Relaxed structures from a DFT study of gaseous HfCpH3; name: (cyclopentadienyl)trihydridohafnium

They can include metastable forms and fragments. An ion may have rearranged or come apart. Learned potentials proposed many of the starting structures.

The neutral form of HfCpH3 (5 C, 8 H and 1 Hf atoms, singlet), relaxed in ωB97X-D3(BJ):
14
pbc="F F F"
Hf 1.269 0.436 -0.424
C -1.172 0.179 -0.795
C -0.649 -1.123 -0.585
C -0.184 -1.205 0.753
C -0.404 0.057 1.363
C -1.019 0.91 0.411
H -1.592 0.554 -1.728
H -0.594 -1.915 -1.333
H 0.281 -2.072 1.219
H -0.127 0.334 2.381
H -1.301 1.95 0.576
H 1.634 2.115 0.31
H 1.296 0.569 -2.287
H 2.562 -0.788 0.139

The cation of HfCpH3 (5 C, 8 H and 1 Hf atoms, charge +1, doublet), relaxed in ωB97X-D3(BJ):
14
pbc="F F F"
Hf 1.31 -0.097 -0.475
C -1.056 0.146 -0.797
C -0.823 -1.243 -0.589
C -0.329 -1.411 0.731
C -0.256 -0.134 1.35
C -0.697 0.834 0.404
H -1.473 0.599 -1.699
H -1.009 -2.042 -1.311
H -0.045 -2.36 1.192
H 0.084 0.069 2.365
H -0.795 1.905 0.589
H 1.356 1.904 -0.979
H 1.316 1.591 -1.73
H 2.417 0.239 0.948

The anion of HfCpH3 (5 C, 8 H and 1 Hf atoms, charge -1, doublet), relaxed in ωB97X-D3(BJ):
14
pbc="F F F"
Hf 1.303 0.276 -0.329
C -1.224 0.2 -0.789
C -0.681 -1.107 -0.606
C -0.198 -1.207 0.747
C -0.432 0.073 1.365
C -1.072 0.917 0.411
H -1.621 0.596 -1.724
H -0.661 -1.896 -1.359
H 0.177 -2.107 1.238
H -0.187 0.348 2.392
H -1.332 1.965 0.565
H 1.625 2.056 0.318
H 1.301 0.53 -2.234
H 3.003 -0.645 0.005
